Relaxed structures from a DFT study of these cases:
- P in place of one Si atom in the top plane of the Si-terminated PtSi(011) surface; axes b < a < c
- P in place of one Si atom 1.9 Å below the Si-terminated PtSi(011) surface; axes b < a < c
- P in place of one Si atom 3.1 Å below the Si-terminated PtSi(011) surface; axes b < a < c
- P in place of one Si atom 5.1 Å below the Si-terminated PtSi(011) surface; axes b < a < c

They can include metastable forms, forms that only their symmetry keeps from distorting, and reference structures, such as a clean host or a free molecule. Many lattices were held, and may come from another functional. Learned potentials proposed many of the starting structures, and made any amorphous part.

A slab (1 P, 32 Pt and 31 Si atoms), relaxed in rev-vdW-DF2 with the first 20 atoms held:
64
Lattice="8.9815 0 0 -1.863 8.7861 0 0 0 24.9" pbc="T T F"
Si 0.197 2.176 5.5
Si 5.962 3.749 5.5
Si 3.756 6.569 5.5
Si 0.54 8.143 5.5
Pt 2.426 1.629 6.359
Pt 6.959 1.682 6.359
Pt 5.985 6.022 6.359
Pt 1.537 6.075 6.359
Pt -0.69 4.241 6.709
Pt 3.758 4.189 6.709
Pt -1.664 8.582 6.709
Pt 2.869 8.634 6.709
Si 4.755 2.121 7.567
Si 1.539 3.695 7.567
Si -0.667 6.514 7.567
Si 5.098 8.088 7.567
Si 1.659 0.991 8.597
Si 7.425 2.565 8.597
Si 5.218 5.384 8.597
Si 2.002 6.958 8.597
Pt 3.858 0.463 9.511
Pt 8.4 0.516 9.509
Pt 2.974 4.912 9.515
Pt 7.425 4.862 9.503
Pt 5.192 3.045 9.796
Pt 0.725 3.079 9.803
Pt -0.234 7.436 9.818
Pt 4.281 7.47 9.797
Si 6.169 0.957 10.622
Si 2.971 2.556 10.628
Si 0.747 5.351 10.642
Si 6.527 6.949 10.63
Si -0.136 1.421 11.733
Si 6.628 4.237 11.726
Si 3.418 5.824 11.734
Si 1.198 8.627 11.734
Pt -0.138 3.698 12.631
Pt 4.398 3.757 12.61
Pt 3.418 8.1 12.623
Pt -1.018 8.158 12.662
Pt 2.164 1.918 12.813
Pt 6.624 1.886 12.802
Pt 1.208 6.273 12.836
Pt 5.715 6.304 12.82
Si 4.412 1.46 13.721
Si 2.13 4.17 13.727
Si -1.018 5.833 13.717
Si 5.672 8.57 13.721
Si 8 3.15 14.936
Si 4.789 4.734 14.902
Si 2.587 7.548 14.93
Si 1.22 0.331 14.95
Pt 5.729 2.606 15.605
Pt 1.299 2.671 15.626
Pt 0.306 6.991 15.603
Pt 4.859 7.067 15.658
Pt 7.95 0.832 15.811
Pt 3.481 0.862 15.815
Pt 2.544 5.231 15.809
Pt 7.039 5.257 15.824
Si 5.715 0.326 16.787
Si 3.526 3.15 16.795
Si 0.305 4.73 16.776
P 7.082 7.516 16.806

A slab (1 P, 32 Pt and 31 Si atoms), relaxed in rev-vdW-DF2 with the first 20 atoms held:
64
Lattice="8.9815 0 0 -1.863 8.7861 0 0 0 24.9" pbc="T T F"
Si 0.197 2.176 5.5
Si 5.962 3.749 5.5
Si 3.756 6.569 5.5
Si 0.54 8.143 5.5
Pt 2.426 1.629 6.359
Pt 6.959 1.682 6.359
Pt 5.985 6.022 6.359
Pt 1.537 6.075 6.359
Pt -0.69 4.241 6.709
Pt 3.758 4.189 6.709
Pt -1.664 8.582 6.709
Pt 2.869 8.634 6.709
Si 4.755 2.121 7.567
Si 1.539 3.695 7.567
Si -0.667 6.514 7.567
Si 5.098 8.088 7.567
Si 1.659 0.991 8.597
Si 7.425 2.565 8.597
Si 5.218 5.384 8.597
Si 2.002 6.958 8.597
Pt 3.865 0.462 9.509
Pt 8.392 0.513 9.501
Pt 2.976 4.909 9.516
Pt 7.42 4.863 9.511
Pt 5.192 3.044 9.806
Pt 0.72 3.076 9.795
Pt -0.234 7.441 9.801
Pt 4.289 7.465 9.807
Si 6.167 0.955 10.631
Si 2.968 2.554 10.621
Si 0.743 5.349 10.629
Si 6.539 6.959 10.655
Si -0.145 1.411 11.729
Si 6.629 4.232 11.729
Si 3.42 5.812 11.735
Si 1.194 8.614 11.73
Pt -0.134 3.691 12.618
Pt 4.412 3.764 12.638
Pt -1.039 8.135 12.629
Pt 3.414 8.08 12.625
Pt 2.161 1.906 12.778
Pt 6.626 1.88 12.821
Pt 1.198 6.265 12.822
Pt 5.728 6.295 12.839
Si 4.403 1.446 13.718
Si 2.125 4.157 13.718
Si -1.007 5.825 13.735
Si 5.643 8.554 13.728
Si 7.987 3.132 14.917
Si 4.776 4.708 14.934
Si 2.573 7.519 14.922
P 1.231 0.318 14.983
Pt 1.287 2.644 15.635
Pt 5.718 2.574 15.617
Pt 0.302 6.965 15.638
Pt 4.849 7.046 15.641
Pt 3.476 0.839 15.825
Pt 7.946 0.817 15.815
Pt 2.518 5.204 15.808
Pt 7.031 5.227 15.826
Si 5.724 0.308 16.805
Si 3.528 3.143 16.806
Si 0.291 4.704 16.798
Si 7.04 7.493 16.849

A slab (1 P, 32 Pt and 31 Si atoms), relaxed in rev-vdW-DF2 with the first 20 atoms held:
64
Lattice="8.9815 0 0 -1.863 8.7861 0 0 0 24.9" pbc="T T F"
Si 0.197 2.176 5.5
Si 5.962 3.749 5.5
Si 3.756 6.569 5.5
Si 0.54 8.143 5.5
Pt 2.426 1.629 6.359
Pt 6.959 1.682 6.359
Pt 5.985 6.022 6.359
Pt 1.537 6.075 6.359
Pt -0.69 4.241 6.709
Pt 3.758 4.189 6.709
Pt -1.664 8.582 6.709
Pt 2.869 8.634 6.709
Si 4.755 2.121 7.567
Si 1.539 3.695 7.567
Si -0.667 6.514 7.567
Si 5.098 8.088 7.567
Si 1.659 0.991 8.597
Si 7.425 2.565 8.597
Si 5.218 5.384 8.597
Si 2.002 6.958 8.597
Pt 8.4 0.521 9.511
Pt 2.971 4.908 9.506
Pt 7.416 4.863 9.537
Pt 3.85 0.467 9.559
Pt -0.221 7.435 9.743
Pt 5.183 3.039 9.778
Pt 0.725 3.071 9.817
Pt 4.283 7.466 9.808
Si 6.165 0.957 10.615
Si 0.742 5.355 10.615
Si 2.963 2.558 10.666
Si 6.536 6.963 10.653
Si 6.616 4.252 11.748
Si 3.406 5.852 11.73
Si -0.145 1.425 11.767
Si 1.166 8.64 11.786
Pt -1.094 8.089 12.495
Pt 4.374 3.77 12.567
Pt 3.42 8.123 12.644
Pt -0.168 3.7 12.667
Pt 2.12 1.914 12.832
Pt 6.588 1.891 12.77
Pt 1.181 6.279 12.779
Pt 5.695 6.301 12.877
Si 4.358 1.479 13.726
Si 2.102 4.163 13.71
Si 5.753 8.611 13.721
Si -1.016 5.894 13.755
Si 4.794 4.79 14.854
Si 2.591 7.618 14.918
Si 8.026 3.2 14.957
Pt 5.707 2.665 15.533
Pt 0.34 7.048 15.486
Pt 4.859 7.121 15.65
Pt 1.302 2.703 15.738
Pt 2.566 5.269 15.741
Pt 7.914 0.924 15.785
Pt 3.468 0.922 15.886
Pt 7.039 5.288 15.867
P 1.204 0.297 16.279
Si 5.726 0.396 16.742
Si 0.339 4.833 16.699
Si 3.631 3.283 16.829
Si 6.888 7.409 17.09

A slab (1 P, 32 Pt and 31 Si atoms), relaxed in rev-vdW-DF2 with the first 20 atoms held:
64
Lattice="8.9815 0 0 -1.863 8.7861 0 0 0 24.9" pbc="T T F"
Si 0.197 2.176 5.5
Si 5.962 3.749 5.5
Si 3.756 6.569 5.5
Si 0.54 8.143 5.5
Pt 2.426 1.629 6.359
Pt 6.959 1.682 6.359
Pt 5.985 6.022 6.359
Pt 1.537 6.075 6.359
Pt -0.69 4.241 6.709
Pt 3.758 4.189 6.709
Pt -1.664 8.582 6.709
Pt 2.869 8.634 6.709
Si 4.755 2.121 7.567
Si 1.539 3.695 7.567
Si -0.667 6.514 7.567
Si 5.098 8.088 7.567
Si 1.659 0.991 8.597
Si 7.425 2.565 8.597
Si 5.218 5.384 8.597
Si 2.002 6.958 8.597
Pt 3.867 0.467 9.507
Pt 8.404 0.523 9.53
Pt 2.972 4.909 9.519
Pt 7.417 4.858 9.51
Pt 5.189 3.042 9.804
Pt 0.719 3.084 9.795
Pt -0.231 7.44 9.813
Pt 4.287 7.471 9.795
Si 6.168 0.954 10.629
Si 2.963 2.554 10.623
Si 0.74 5.351 10.641
Si 6.528 6.948 10.636
Si 6.637 4.236 11.733
Si 3.431 5.811 11.736
Si 1.187 8.599 11.713
Si -0.132 1.431 11.751
Pt -0.133 3.705 12.645
Pt 4.408 3.772 12.635
Pt 3.412 8.057 12.623
Pt -1.024 8.151 12.649
Pt 2.147 1.911 12.803
Pt 6.628 1.86 12.816
Pt 1.211 6.26 12.835
Pt 5.738 6.306 12.832
P 4.412 1.457 13.723
Si 5.677 8.553 13.745
Si 2.127 4.161 13.755
Si -1.007 5.839 13.753
Si 1.219 0.32 14.949
Si 7.988 3.135 14.945
Si 4.771 4.718 14.939
Si 2.56 7.504 14.942
Pt 5.718 2.594 15.629
Pt 1.288 2.652 15.632
Pt 0.291 6.977 15.635
Pt 4.845 7.054 15.63
Pt 7.944 0.824 15.829
Pt 3.483 0.85 15.823
Pt 2.523 5.209 15.85
Pt 7.028 5.233 15.841
Si 5.711 0.304 16.798
Si 3.513 3.131 16.825
Si 0.291 4.702 16.808
Si 7.069 7.525 16.814

A slab (1 P, 32 Pt and 31 Si atoms), relaxed in rev-vdW-DF2 with the first 20 atoms held:
64
Lattice="8.9815 0 0 -1.863 8.7861 0 0 0 24.9" pbc="T T F"
Si 0.197 2.176 5.5
Si 5.962 3.749 5.5
Si 3.756 6.569 5.5
Si 0.54 8.143 5.5
Pt 2.426 1.629 6.359
Pt 6.959 1.682 6.359
Pt 5.985 6.022 6.359
Pt 1.537 6.075 6.359
Pt -0.69 4.241 6.709
Pt 3.758 4.189 6.709
Pt -1.664 8.582 6.709
Pt 2.869 8.634 6.709
Si 4.755 2.121 7.567
Si 1.539 3.695 7.567
Si -0.667 6.514 7.567
Si 5.098 8.088 7.567
Si 1.659 0.991 8.597
Si 7.425 2.565 8.597
Si 5.218 5.384 8.597
Si 2.002 6.958 8.597
Pt 3.872 0.492 9.499
Pt 8.4 0.515 9.511
Pt 2.978 4.912 9.511
Pt 7.421 4.852 9.519
Pt 5.201 3.048 9.805
Pt 0.722 3.078 9.804
Pt -0.23 7.437 9.778
Pt 4.282 7.474 9.804
Si 6.174 0.957 10.631
Si 2.975 2.586 10.618
Si 0.744 5.355 10.64
Si 6.532 6.945 10.63
Si -0.137 1.42 11.734
Si 6.633 4.233 11.739
Si 3.429 5.819 11.734
P 1.2 8.624 11.752
Pt -0.138 3.69 12.631
Pt 4.41 3.765 12.641
Pt 3.435 8.095 12.639
Pt -1.012 8.161 12.653
Pt 2.186 1.927 12.805
Pt 6.633 1.874 12.819
Pt 1.222 6.252 12.845
Pt 5.731 6.303 12.823
Si 2.128 4.159 13.743
Si -1.006 5.839 13.746
Si 5.675 8.553 13.738
Si 4.431 1.473 13.765
Si 7.992 3.13 14.933
Si 4.782 4.714 14.939
Si 2.573 7.525 14.943
Si 1.222 0.319 14.951
Pt 5.722 2.583 15.643
Pt 1.29 2.657 15.631
Pt 0.297 6.971 15.643
Pt 4.853 7.046 15.645
Pt 3.473 0.838 15.832
Pt 7.948 0.818 15.825
Pt 2.531 5.212 15.831
Pt 7.035 5.228 15.831
Si 5.716 0.308 16.808
Si 3.511 3.13 16.808
Si 0.297 4.697 16.805
Si 7.074 7.521 16.802
